Relaxed crystal structures

Ti2MnAl5 (P4/mmm), relaxed in PBEsol:
{"group": "P4/mmm", "cell": {"a": 3.85, "c": 7.915}, "sites": [["Ti", "1a", 0, 0, 0], ["Ti", "1b", 0, 0, 0.5], ["Mn", "1c", 0.5, 0.5, 0], ["Al", "1d", 0.5, 0.5, 0.5], ["Al", "4i", 0, 0.5, 0.2379]]}

Ti2MnGa5 (P4/mmm), relaxed in PBEsol:
{"group": "P4/mmm", "cell": {"a": 3.806, "c": 7.908}, "sites": [["Ti", "1a", 0, 0, 0], ["Ti", "1b", 0, 0, 0.5], ["Mn", "1c", 0.5, 0.5, 0], ["Ga", "1d", 0.5, 0.5, 0.5], ["Ga", "4i", 0, 0.5, 0.2359]]}

Ti2MnZnAl4 (P4/mmm), relaxed in PBEsol:
{"group": "P4/mmm", "cell": {"a": 3.835, "c": 7.886}, "sites": [["Ti", "1a", 0, 0, 0], ["Ti", "1b", 0, 0, 0.5], ["Mn", "1c", 0.5, 0.5, 0], ["Zn", "1d", 0.5, 0.5, 0.5], ["Al", "4i", 0, 0.5, 0.2432]]}

Ti2MnCuAl4 (P4/mmm), relaxed in PBEsol:
{"group": "P4/mmm", "cell": {"a": 3.86, "c": 7.72}, "sites": [["Ti", "1a", 0, 0, 0], ["Ti", "1b", 0, 0, 0.5], ["Mn", "1c", 0.5, 0.5, 0], ["Cu", "1d", 0.5, 0.5, 0.5], ["Al", "4i", 0, 0.5, 0.2513]]}

Ti2MnZnGa4 (P4/mmm), relaxed in PBEsol:
{"group": "P4/mmm", "cell": {"a": 3.821, "c": 7.799}, "sites": [["Ti", "1a", 0, 0, 0], ["Ti", "1b", 0, 0, 0.5], ["Mn", "1c", 0.5, 0.5, 0], ["Zn", "1d", 0.5, 0.5, 0.5], ["Ga", "4i", 0, 0.5, 0.2431]]}
